Relaxed surfaces of KAs2NiCu5Al (R3m)

Miller indices refer to the conventional cell with roughly a = 4.0 Å, c = 33.5 Å. A slab's termination, or an adsorbate's site, needn't be the most stable one. Unless it was free, the lattice is the bulk crystal's, which may come from another functional.

A (0001) slab (2 Al, 4 As, 10 Cu, 2 K and 2 Ni atoms), relaxed in r2SCAN with the first 10 atoms held:
20
Lattice="4.0607 0 0 0 7.0333 0 0 0 26.6882" pbc="T T F"
Cu 0 0 11.629
Cu 2.03 3.517 11.629
Cu 0 2.344 12.557
Cu 2.03 5.861 12.557
Al 2.03 1.172 13.213
Al 0 4.689 13.213
Cu 0 0 14.114
Cu 2.03 3.517 14.114
Cu 0 2.344 15.034
Cu 2.03 5.861 15.034
K 0 7.029 8.054
As 0 2.386 10.143
As 2.03 5.819 10.155
Ni 2.03 1.176 10.719
Ni 0 4.689 10.734
Cu 2.03 1.169 15.896
Cu 0 4.688 15.887
As 2.03 3.55 16.546
As 0 6.999 16.558
K 0 2.349 18.638

A (11-20) slab (6 Al, 12 As, 30 Cu, 6 K and 6 Ni atoms), relaxed in r2SCAN with the first 20 atoms held:
60
Lattice="7.0333 0 0 2.3444 11.1282 0 0 0 25.7117" pbc="T T F"
K 0 0.002 11.841
As 2.344 2.38 11.841
Ni 4.689 2.939 11.841
Cu 7.033 3.851 11.841
Cu 2.344 4.779 11.841
Al 4.689 5.435 11.841
Cu 7.033 6.336 11.841
Cu 2.344 7.256 11.841
Cu 4.689 8.122 11.841
As 7.033 8.764 11.841
K 3.517 0.002 13.871
As 5.861 2.38 13.871
Ni 1.172 2.939 13.871
Cu 3.517 3.851 13.871
Cu 5.861 4.779 13.871
Al 1.172 5.435 13.871
Cu 3.517 6.336 13.871
Cu 5.861 7.256 13.871
Cu 8.205 8.122 13.871
As 3.517 8.764 13.871
K 7.026 0.047 7.254
Al 4.72 5.397 7.64
Cu 2.334 4.794 7.668
Cu 7.06 6.249 7.676
As 7.213 8.573 7.663
As 2.305 2.476 7.823
Cu 7.036 3.828 7.919
Cu 2.348 7.219 7.937
Cu 4.908 7.826 7.86
Ni 4.543 3.109 8.045
As 3.573 8.828 9.625
K 5.919 11.088 9.564
Al 1.206 5.474 9.75
As 5.9 2.336 9.8
Cu 5.809 4.777 9.813
Cu 3.67 6.407 9.829
Ni 1.182 2.891 9.87
Cu 3.409 3.95 9.904
Cu 6.079 7.274 9.874
Cu 8.278 8.341 9.852
Ni 4.699 2.891 15.842
Cu 6.926 3.95 15.808
Cu 2.563 7.274 15.838
As 2.384 2.336 15.912
Cu 2.293 4.777 15.899
Cu 7.187 6.407 15.882
Cu 4.762 8.341 15.86
Al 4.722 5.474 15.962
As 7.09 8.828 16.087
K 2.403 11.088 16.148
Ni 1.027 3.109 17.667
Cu 3.519 3.828 17.793
Cu 5.864 7.219 17.774
As 5.822 2.476 17.889
Cu 8.424 7.826 17.851
Cu 5.851 4.794 18.044
Cu 3.544 6.249 18.036
As 3.696 8.573 18.048
Al 1.203 5.397 18.072
K 3.509 0.047 18.458

A (11-26) slab (6 Al, 12 As, 30 Cu, 6 K and 6 Ni atoms), relaxed in r2SCAN with the first 24 atoms held:
60
Lattice="7.0333 0 0 2.3444 11.846 0 0 0 27.2852" pbc="T T F"
As 4.689 9.905 11.595
Cu 1.172 4.15 11.656
Ni 7.033 10.431 11.786
As 3.517 4.753 11.876
Cu 2.344 11.288 12.099
Cu 2.344 0.314 12.417
Al 4.689 0.93 12.642
K 5.861 6.976 12.687
Cu 7.033 1.776 12.951
Cu 2.344 2.641 13.266
As 8.205 9.209 13.502
Cu 4.689 3.454 13.563
Ni 3.517 9.735 13.694
As 7.033 4.057 13.783
Cu 5.861 10.592 14.006
Cu 8.205 11.464 14.324
Al 1.172 0.234 14.549
K 2.344 6.28 14.594
Cu 3.517 1.08 14.858
Cu 5.861 1.945 15.174
As 4.689 8.514 15.409
Cu 1.172 2.758 15.471
Ni 7.033 9.039 15.601
As 3.517 3.361 15.691
As 4.629 11.377 7.901
Ni 4.529 0.105 8.27
Cu 7.046 0.792 8.414
Cu 2.354 1.777 8.518
K 5.902 8.368 8.458
Al 4.716 2.397 8.711
Cu 7.076 3.146 9.058
Cu 2.38 3.979 9.539
As 8.176 10.534 9.631
Cu 4.861 4.615 9.806
As 7.148 5.366 9.792
Ni 3.451 10.988 9.898
Cu 3.35 0.106 10.293
Cu 5.74 0.947 10.482
Al 1.153 1.585 10.667
K 2.351 7.641 10.659
Cu 3.569 2.462 11.051
Cu 5.958 3.231 11.412
Cu 2.257 10.034 15.866
Cu 4.659 10.798 16.246
Al 7.077 11.432 16.535
K 5.878 5.573 16.652
Cu 0.176 0.472 16.767
Cu 2.588 1.328 17.038
As 8.167 7.838 17.332
Ni 3.336 8.547 17.322
Cu 4.795 2.304 17.423
Cu 5.8 9.194 17.713
As 7.119 2.657 17.812
Cu 8.15 9.994 18.219
Al 3.51 10.572 18.477
Cu 5.858 11.394 18.727
Cu 5.856 0.527 18.808
K 2.408 4.764 18.875
Cu 1.395 1.072 19.097
As 3.711 1.729 19.515

A (11-23) slab (6 Al, 12 As, 30 Cu, 6 K and 6 Ni atoms), relaxed in r2SCAN with the first 22 atoms held:
60
Lattice="7.0333 0 0 -1.1722 11.3119 0 0 0 27.1174" pbc="T T F"
K 5.861 9.856 11.348
As 2.344 0.883 11.775
Ni 4.689 1.433 11.875
Cu 0 2.331 12.039
Cu 2.344 3.244 12.205
Al 4.689 3.889 12.323
Cu 0 4.775 12.485
Cu 2.344 5.681 12.65
Cu 4.689 6.533 12.805
As 0 7.164 12.921
K 2.344 9.492 13.345
As 5.861 0.519 13.772
Ni 1.172 1.069 13.872
Cu 3.517 1.966 14.036
Cu 5.861 2.879 14.203
Al 1.172 3.525 14.32
Cu 3.517 4.411 14.482
Cu 5.861 5.316 14.647
Cu 1.172 6.168 14.803
As 3.517 6.8 14.918
K 5.861 9.127 15.343
As 2.344 0.154 15.769
As 2.293 1.691 7.902
Cu 2.33 4.005 8.104
Ni 4.532 2.295 8.162
Cu 0.007 3 8.182
Al 4.702 4.61 8.186
Cu 0.008 5.424 8.375
K 2.465 10.065 8.574
Cu 2.319 6.33 8.82
As 0.131 7.71 8.814
Cu 4.873 6.945 8.855
As 5.849 1.185 9.76
Ni 1.138 1.719 9.942
Cu 3.387 2.747 10.151
Cu 5.787 3.581 10.204
Al 1.19 4.278 10.273
Cu 3.652 5.191 10.528
Cu 6.068 6.025 10.717
As 3.557 7.613 10.779
Cu 1.229 7.107 10.895
Ni 4.7 0.669 15.823
Cu -0.098 1.722 15.964
Cu 2.299 2.547 16.213
Al 4.726 3.192 16.385
Cu 0.159 4.124 16.478
Cu 2.57 5.01 16.588
Cu 4.773 6.048 16.808
As 0.071 6.47 17.114
K 2.395 8.74 17.499
Ni 0.994 0.516 17.651
As 4.637 11.15 17.777
Cu 3.485 1.228 17.905
Cu 5.821 2.112 18.309
Al 1.18 2.705 18.452
Cu 5.849 4.555 18.482
Cu 3.522 3.575 18.557
Cu 1.377 5.142 18.669
As 3.676 5.869 18.987
K 5.792 8.324 19.593

A (11-23) slab (6 Al, 12 As, 30 Cu, 6 K and 6 Ni atoms), relaxed in r2SCAN with the first 22 atoms held:
60
Lattice="7.0333 0 0 -1.1722 11.3119 0 0 0 27.1195" pbc="T T F"
As 3.517 8.257 11.35
K 5.861 10.585 11.775
As 2.344 1.612 12.201
Ni 4.689 2.162 12.302
Cu 0 3.06 12.466
Cu 2.344 3.973 12.632
Al 4.689 4.618 12.75
Cu 0 5.504 12.912
Cu 2.344 6.41 13.077
Cu 4.689 7.262 13.232
As 0 7.893 13.347
K 2.344 10.221 13.772
As 5.861 1.248 14.199
Ni 1.172 1.798 14.299
Cu 3.517 2.695 14.463
Cu 5.861 3.608 14.629
Al 1.172 4.253 14.747
Cu 3.517 5.139 14.909
Cu 5.861 6.045 15.074
Cu 1.172 6.897 15.23
As 3.517 7.529 15.345
K 5.861 9.856 15.769
K 0.063 0.176 7.544
As 2.311 2.443 8.268
Cu 2.358 4.763 8.548
Ni 4.553 3.017 8.588
Cu 0.013 3.779 8.597
Al 4.748 5.349 8.608
Cu 0.031 6.206 8.815
Cu 2.319 7.101 9.244
As 0.084 8.523 9.195
Cu 4.837 7.726 9.331
K 2.318 10.931 9.665
As 5.874 1.909 10.177
Ni 1.145 2.43 10.344
Cu 3.377 3.442 10.572
Cu 5.777 4.295 10.631
Al 1.176 4.989 10.699
Cu 3.628 5.871 10.906
Cu 6.026 6.718 11.143
Cu 1.162 7.842 11.287
As 2.39 0.825 16.185
Ni 4.699 1.408 16.224
Cu -0.101 2.455 16.39
Cu 2.302 3.24 16.615
Al 4.725 3.935 16.809
Cu 0.173 4.862 16.887
Cu 2.591 5.727 17.014
Cu 4.787 6.795 17.228
As 0.088 7.202 17.523
As 5.847 0.607 18.131
Ni 1.041 1.268 18.05
Cu 3.517 1.952 18.304
K 2.349 9.527 18.54
Cu 5.838 2.856 18.727
Al 1.192 3.444 18.862
Cu 5.855 5.292 18.883
Cu 3.528 4.278 18.984
Cu 1.39 5.858 19.074
As 3.704 6.559 19.38

A (11-29) slab (6 Al, 12 As, 30 Cu, 6 K and 6 Ni atoms), relaxed in r2SCAN with the first 25 atoms held:
60
Lattice="7.0333 0 0 -1.1722 12.6861 0 0 0 27.5305" pbc="T T F"
Ni 3.517 7.465 11.61
Cu 4.689 12.228 11.902
K 2.344 3.914 11.981
Cu 5.861 8.266 12.049
Cu 1.172 0.301 12.318
Cu 1.172 9.08 12.494
As 3.517 0.864 12.626
Al 3.517 9.655 12.809
As 4.689 6 13.123
Cu 5.861 10.445 13.241
Ni 0 6.491 13.391
Cu 1.172 11.253 13.683
K 5.861 2.94 13.762
Cu 2.344 7.291 13.83
Cu 3.517 12.012 14.099
Cu 4.689 8.105 14.275
As 5.861 12.575 14.407
Al 0 8.68 14.59
As 1.172 5.025 14.904
Cu 2.344 9.47 15.022
Ni 3.517 5.516 15.172
K 2.344 1.965 15.543
Cu 4.689 10.278 15.464
Cu 5.861 6.316 15.611
Cu 0 11.038 15.88
As 1.083 9.144 7.906
K 2.254 6.264 8.078
Ni 3.359 9.61 8.396
Cu 5.891 10.218 8.632
Cu 1.216 11.224 8.916
Al 3.58 11.802 9.203
As 4.67 7.941 9.48
Cu -1.066 12.434 9.652
Ni -0.063 8.305 9.826
Cu 2.443 0.567 10.235
K 5.835 4.908 10.218
Cu 2.174 9.187 10.362
Cu 4.873 1.213 10.535
As 0.15 1.853 10.67
Cu 4.564 10.044 10.691
Al -0.021 10.588 10.962
As 1.174 6.933 11.327
Cu 2.357 11.4 11.468
Cu 1.177 7.165 16.071
As 2.369 11.615 16.225
Al 3.579 7.738 16.456
As 4.665 4.04 16.677
Ni -0.132 4.649 16.843
Cu 6.035 8.524 16.795
Cu 1.405 9.414 17.217
Cu 2.283 5.307 17.273
Cu 3.655 10.252 17.721
K 5.83 0.922 17.812
Cu 4.629 6.031 17.89
Al 0.001 6.541 18.22
As 5.998 10.546 18.154
Cu 2.34 7.337 18.59
Cu 4.688 8.291 18.826
Cu 0.229 8.76 19.19
As 2.538 9.385 19.67

A (2 1 -3 10) slab (9 Al, 18 As, 45 Cu, 9 K and 9 Ni atoms), relaxed in r2SCAN with the first 32 atoms held:
90
Lattice="10.7435 0 0 1.5348 11.9778 0 0 0 27.522" pbc="T T F"
As 11.511 6.668 11.75
As 1.535 11.894 12.054
Ni 2.302 0.6 12.258
Cu 4.604 1.611 12.333
Cu 6.907 2.637 12.401
K 9.976 9.521 12.522
Al 9.209 3.411 12.57
Cu 0.767 4.411 12.648
Cu 3.07 5.431 12.72
Cu 5.372 6.399 12.811
As 7.674 7.159 12.985
As 6.907 0.408 13.289
Ni 9.209 1.091 13.493
Cu 0.767 2.103 13.568
Cu 3.07 3.129 13.636
Al 5.372 3.902 13.805
K 6.139 10.013 13.756
Cu 7.674 4.903 13.883
Cu 9.976 5.922 13.954
Cu 1.535 6.891 14.046
As 3.837 7.651 14.22
As 3.07 0.9 14.523
Ni 5.372 1.583 14.728
Cu 7.674 2.595 14.802
Cu 9.976 3.621 14.871
Al 1.535 4.394 15.04
K 2.302 10.505 14.991
Cu 3.837 5.395 15.118
Cu 6.139 6.414 15.189
Cu 8.441 7.382 15.281
As 10.744 8.143 15.455
As 9.976 1.391 15.758
Cu 10.325 4.233 8.018
As 1.84 4.999 8.02
Cu 7.973 3.29 8.106
K 10.906 7.894 8.429
Al 10.094 1.866 8.733
Cu 7.821 1.001 8.76
Cu 1.629 2.827 8.868
As 8.519 5.604 8.883
Cu 3.832 3.987 9.152
Cu 6.274 4.829 9.225
K 6.936 8.549 9.701
As 9.318 10.892 9.722
Cu 1.516 0.663 9.938
Cu 3.839 1.645 9.861
Al 6.18 2.445 9.89
Ni 11.398 11.812 9.942
Cu 8.592 3.564 10.326
Cu 10.971 4.486 10.308
Cu 2.38 5.641 10.3
As 4.706 6.187 10.408
Ni 6.093 0.188 10.829
As 5.35 11.5 10.83
Cu 10.713 2.158 11.149
Cu 8.351 1.204 11.193
K 3.107 9.041 11.157
Al 2.344 2.961 11.273
Cu 4.704 3.936 11.427
Cu 9.205 5.926 11.403
Cu 6.95 4.981 11.584
Cu 3.762 3.078 15.915
Ni 1.529 2.043 16.004
Cu 6.031 4.115 16.135
Al 8.459 4.865 16.32
Cu 10.914 5.934 16.321
Cu 2.615 7.152 16.252
K 9.245 10.959 16.365
As 6.182 1.815 17
As 7.149 8.503 16.978
Cu 10.711 3.634 17.138
Ni 8.483 2.485 17.168
Cu 2.339 4.725 17.21
Cu 4.881 7.74 17.208
Cu 9.272 7.237 17.601
Cu 6.96 6.269 17.664
Cu 11.632 8.059 17.716
K 5.445 11.385 17.845
Al 4.727 5.32 17.963
As 3.008 9.072 18.015
Ni 4.482 2.996 18.148
As 2.223 2.348 18.319
Cu 6.891 3.907 18.417
Cu 9.089 5.061 18.691
Cu 2.904 6.836 18.718
Al 11.381 5.831 18.829
K 12.234 11.966 19.092
As 9.015 2.862 19.422
Ni 0.478 3.541 19.404
Cu 2.806 4.496 19.461

A (1 2 -3 11) slab (9 Al, 18 As, 45 Cu, 9 K and 9 Ni atoms), relaxed in r2SCAN with the first 35 atoms held:
90
Lattice="10.7435 0 0 -3.837 12.1487 0 0 0 27.4557" pbc="T T F"
Cu 0.767 10.344 11.617
Cu 6.139 2.819 11.707
Al -1.535 11.973 11.847
Ni 5.372 9.153 12.063
Cu 0 1.67 12.171
As 8.441 3.229 12.371
Cu 3.07 11.016 12.395
K 3.837 5.752 12.508
Cu 4.604 0.471 12.614
As -0.767 8.285 12.65
Cu -3.07 9.811 12.835
Cu 2.302 2.286 12.925
Al 5.372 11.439 13.064
Ni 1.535 8.62 13.28
Cu 6.907 1.137 13.389
As 4.604 2.696 13.588
Cu -0.767 10.483 13.613
K 0 5.219 13.725
Cu -3.07 12.087 13.831
As 6.139 7.752 13.868
Cu 9.209 1.752 14.142
Cu 3.837 9.278 14.052
Al 1.535 10.906 14.282
Ni -2.302 8.087 14.498
Cu 3.07 0.604 14.606
As 0.767 2.163 14.806
Cu 6.139 9.95 14.83
K 6.907 4.685 14.943
Cu 3.837 11.554 15.049
As 2.302 7.219 15.085
Cu 0 8.744 15.27
Cu 5.372 1.219 15.36
Al -2.302 10.373 15.499
Ni 4.604 7.553 15.715
Cu 9.976 0.071 15.824
As 3.805 10.448 7.906
Cu 1.692 11.731 8.274
K 4.832 7.366 8.474
Cu 7.769 0.508 8.723
Ni 5.964 10.858 8.701
Cu 5.36 1.957 9.06
As 0.038 9.982 9.118
Al 10.077 0.956 9.315
Cu -2.412 11.452 9.332
Cu 3.371 3.812 9.587
As 5.669 4.215 9.64
Ni 2.351 9.932 9.722
Cu 3.684 0.104 9.794
Cu 7.665 2.701 9.761
K 0.694 6.868 9.776
Cu 1.594 1.635 10.162
As 6.959 9.335 10.189
Cu -0.734 3.148 10.452
Cu 4.48 10.851 10.503
Al 6.104 0.257 10.584
Ni -1.522 9.691 10.871
As 1.479 3.859 10.999
Cu 3.88 2.109 11.091
K 7.691 6.268 11.205
Cu 6.812 11.541 11.195
Cu 8.452 1.006 11.369
As 3.094 8.709 11.497
Cu 2.287 9.456 16.048
As 7.686 1.649 16.076
K 3.068 4.064 16.286
Cu 0.149 11.018 16.278
As -1.594 6.573 16.353
Cu 6.83 8.331 16.395
Cu 1.519 0.658 16.607
Ni 0.64 7.11 16.782
Al 4.614 9.835 16.799
Cu 2.575 11.746 17.059
Cu -1.557 8.708 17.333
Cu 6.985 10.594 17.389
As 3.798 0.969 17.462
As 5.293 6.132 17.505
Cu 2.974 7.64 17.568
K -0.645 3.539 17.683
Cu 8.618 0.4 17.889
Ni 7.454 6.749 17.977
Al 0.759 9.115 18.03
Cu -1.435 10.993 18.174
Cu 5.173 8.198 18.566
As 0.162 0.407 18.672
Cu 3.01 9.762 18.758
Cu 1.009 11.428 18.839
K 6.033 2.866 19.01
Al 7.432 8.885 19.031
Cu 5.343 10.561 19.191
As 3.25 11.903 19.674

A (0 1 -1 11) slab (10 Al, 20 As, 50 Cu, 10 K and 10 Ni atoms), relaxed in r2SCAN with the first 40 atoms held:
100
Lattice="8.1213 0 0 2.0303 17.0324 0 0 0 27.0481" pbc="T T F"
Ni 4.061 0.145 11.535
Ni 8.121 0.145 11.535
Cu 4.061 6.516 11.74
Cu 8.121 6.516 11.74
As 2.03 8.388 12.116
As 6.091 8.388 12.116
Cu 2.03 2.235 12.162
Cu 6.091 2.235 12.162
K 2.03 11.709 12.375
K 6.091 11.709 12.375
Cu 4.061 4.139 12.575
Cu 8.121 4.139 12.575
As 2.03 15.037 12.643
As 6.091 15.037 12.643
Cu 4.061 16.886 12.992
Cu 8.121 16.886 12.992
Cu 2.03 6.194 13.162
Cu 6.091 6.194 13.162
Al 4.061 1.776 13.425
Al 8.121 1.776 13.425
Ni 4.061 14.515 13.833
Ni 8.121 14.515 13.833
Cu 2.03 3.854 14.038
Cu 6.091 3.854 14.038
As 4.061 5.726 14.413
As 8.121 5.726 14.413
Cu 2.03 16.605 14.46
Cu 6.091 16.605 14.46
K 4.061 9.047 14.673
K 8.121 9.047 14.673
Cu 2.03 1.477 14.873
Cu 6.091 1.477 14.873
As 4.061 12.375 14.941
As 8.121 12.375 14.941
Cu 2.03 14.224 15.289
Cu 6.091 14.224 15.289
Cu 4.061 3.532 15.459
Cu 8.121 3.532 15.459
Al 4.061 16.146 15.722
Al 8.121 16.146 15.722
K 8.12 0.695 7.629
As 8.121 3.806 7.878
Cu 2.033 7.801 7.912
Cu 6.088 7.802 7.913
As 4.061 3.28 8.173
Cu 4.06 9.168 8.247
Al 8.121 6.555 8.254
Cu 8.121 9.024 8.295
Cu 2.092 5.161 8.469
Cu 6.03 5.16 8.47
Al 4.061 6.805 8.623
Ni 1.985 2.884 9.324
Ni 6.136 2.882 9.326
As 4.06 11.05 9.634
As 8.122 11 9.551
Cu 2.033 9.707 9.679
Cu 6.088 9.709 9.677
Cu 4.06 4.846 9.954
Cu 8.121 4.84 10.007
K 4.091 14.406 10.117
K 8.092 14.384 10.116
Cu 1.972 6.87 10.235
Cu 6.149 6.87 10.235
As 2.039 0.686 10.3
As 6.082 0.682 10.301
Cu 4.06 2.473 10.673
Cu 8.122 2.474 10.732
Cu 4.061 8.901 10.892
Cu 8.121 8.92 10.911
Al 2.044 4.494 11.193
Al 6.077 4.494 11.193
Ni 6.091 11.94 16.038
Ni 2.03 11.927 16.052
Cu 4.061 1.239 16.314
Cu 8.123 1.275 16.403
As 2.042 3.006 16.799
As 6.08 3.009 16.798
Cu 4.271 13.852 16.828
Cu 7.911 13.852 16.828
K 2.012 6.334 16.917
K 6.109 6.348 16.916
Cu 6.091 15.922 17.077
Cu 2.03 15.964 17.061
As 2.03 9.855 17.172
As 6.091 9.954 17.237
Ni 4.045 11.159 17.258
Ni 8.137 11.159 17.258
Cu 6.057 0.744 17.748
Cu 2.067 0.741 17.751
Al 2.03 13.722 17.973
Cu 6.091 11.814 18.63
Cu 3.923 15.503 18.606
Cu 8.257 15.505 18.604
Cu 2.03 11.502 18.782
Al 6.09 14.201 18.917
As 8.121 0.22 19.049
Cu 4.012 12.897 19.094
Cu 8.169 12.898 19.094
As 6.09 16.71 19.364
K 4.062 2.828 19.515

A (10-14) slab (4 Al, 8 As, 20 Cu, 4 K and 4 Ni atoms), relaxed in r2SCAN with the first 16 atoms held:
40
Lattice="4.0607 0 0 0 12.0757 0 0 0 28.7649" pbc="T T F"
Cu 2.03 2.128 11.983
As 2.03 6.711 12.596
Al 0 3.188 12.808
K 0 9.347 12.757
As 2.03 11.993 12.914
Cu 2.03 4.473 13.539
Ni 0 0.888 13.777
Cu 0 5.777 14.261
Cu 2.03 2.183 14.503
Cu 2.03 7.03 15.005
Cu 0 3.494 15.223
As 0 8.077 15.836
Al 2.03 4.553 16.049
K 2.03 10.712 15.998
As 0 1.283 16.155
Cu 0 5.839 16.779
Cu 0 2.907 8.14
Cu 2.03 4.232 8.651
Cu 0 0.625 8.821
As 0 5.335 9.145
K 2.03 8.018 9.244
Al 2.03 1.836 9.405
As 0 10.667 9.857
Cu 0 3.163 10.459
Ni 2.03 11.644 10.509
Cu 2.03 4.426 11.096
Cu 0 0.804 11.31
Cu 0 5.698 11.653
Ni 2.03 2.248 17.051
Cu 2.03 7.349 17.361
Cu 0 3.567 17.667
Cu 2.03 4.938 18.344
Cu 0 8.193 18.544
As 2.03 9.302 19.107
As 2.03 2.528 19.429
Al 0 5.747 19.588
K 0 11.903 19.571
Cu 2.03 7.088 19.835
Ni 0 3.409 20.06
Cu 2.03 4.735 20.686

A (21-37) slab (8 Al, 16 As, 40 Cu, 8 K and 8 Ni atoms), relaxed in r2SCAN with the first 31 atoms held:
80
Lattice="10.7435 0 0 -5.3718 11.5523 0 0 0 26.2904" pbc="T T F"
Al 5.372 4.403 11.257
Cu 7.674 5.389 11.441
As 3.07 1.341 11.65
Cu -0.767 6.395 11.621
Cu 1.535 7.348 11.815
Ni 5.372 1.998 11.927
K -4.604 10.484 11.861
Cu 7.674 2.996 12.109
As 3.837 8.086 12.07
Cu -0.767 4.009 12.286
Al 1.535 4.76 12.537
Cu 3.837 5.746 12.722
As -0.767 1.697 12.93
Cu 6.139 6.752 12.901
Cu -2.302 7.705 13.096
K 2.302 10.841 13.142
Ni 1.535 2.355 13.207
Cu 3.837 3.353 13.389
As 0 8.442 13.35
Cu 6.139 4.366 13.567
Al -2.302 5.116 13.817
Cu 0 6.103 14.002
As 6.139 2.054 14.211
Cu 2.302 7.109 14.182
Cu 4.604 8.062 14.376
K -1.535 11.197 14.422
Ni 8.441 2.712 14.487
As -3.837 8.799 14.631
Cu 0 3.71 14.669
Cu 2.302 4.722 14.847
Al 4.604 5.473 15.098
Cu 0.27 5.173 8.084
Cu 2.644 6.095 8.097
As 4.897 6.825 8.165
Cu 0.126 2.822 8.507
Al 2.387 3.681 8.549
K 3.311 9.732 8.789
Cu 4.663 4.605 8.855
As 0.842 7.349 9.132
Cu 6.886 5.712 9.163
As 0.111 0.665 9.293
Cu -1.445 6.575 9.294
Ni 2.204 1.542 9.533
Cu 4.604 2.326 9.639
Cu 6.911 3.324 9.688
Al -1.496 4.136 9.792
K -0.861 10.197 9.971
Cu 0.933 5.154 10.315
As 6.872 1.084 10.366
Cu 3.249 6.119 10.421
Ni 9.149 1.776 10.476
Cu 5.439 7.186 10.518
As -2.981 7.754 10.714
Cu 0.676 2.716 10.944
Cu 3.027 3.677 10.981
Cu 7.055 6.502 15.248
Cu -1.233 7.703 15.323
As 2.314 2.344 15.528
Ni 4.63 2.994 15.704
Cu 6.864 4.125 15.822
K 5.356 11.522 15.799
Cu -1.54 5.211 16.02
As 3.321 9.006 16.202
Cu 1.041 8.228 16.259
Cu 3.131 6.71 16.631
Al 0.881 5.715 16.725
Cu 5.445 7.692 16.672
As 9.167 2.741 16.839
Ni 0.691 3.363 16.879
Cu -2.938 8.506 16.859
Cu 3.07 4.286 17.133
K 6.965 0.224 17.341
As -0.817 9.462 17.277
Cu 5.276 5.398 17.475
Al 7.569 6.18 17.738
Cu -0.9 7.163 17.74
As 5.25 3.125 17.979
Ni 7.449 3.836 18.054
Cu -0.975 4.771 18.224
K 3 0.802 18.508
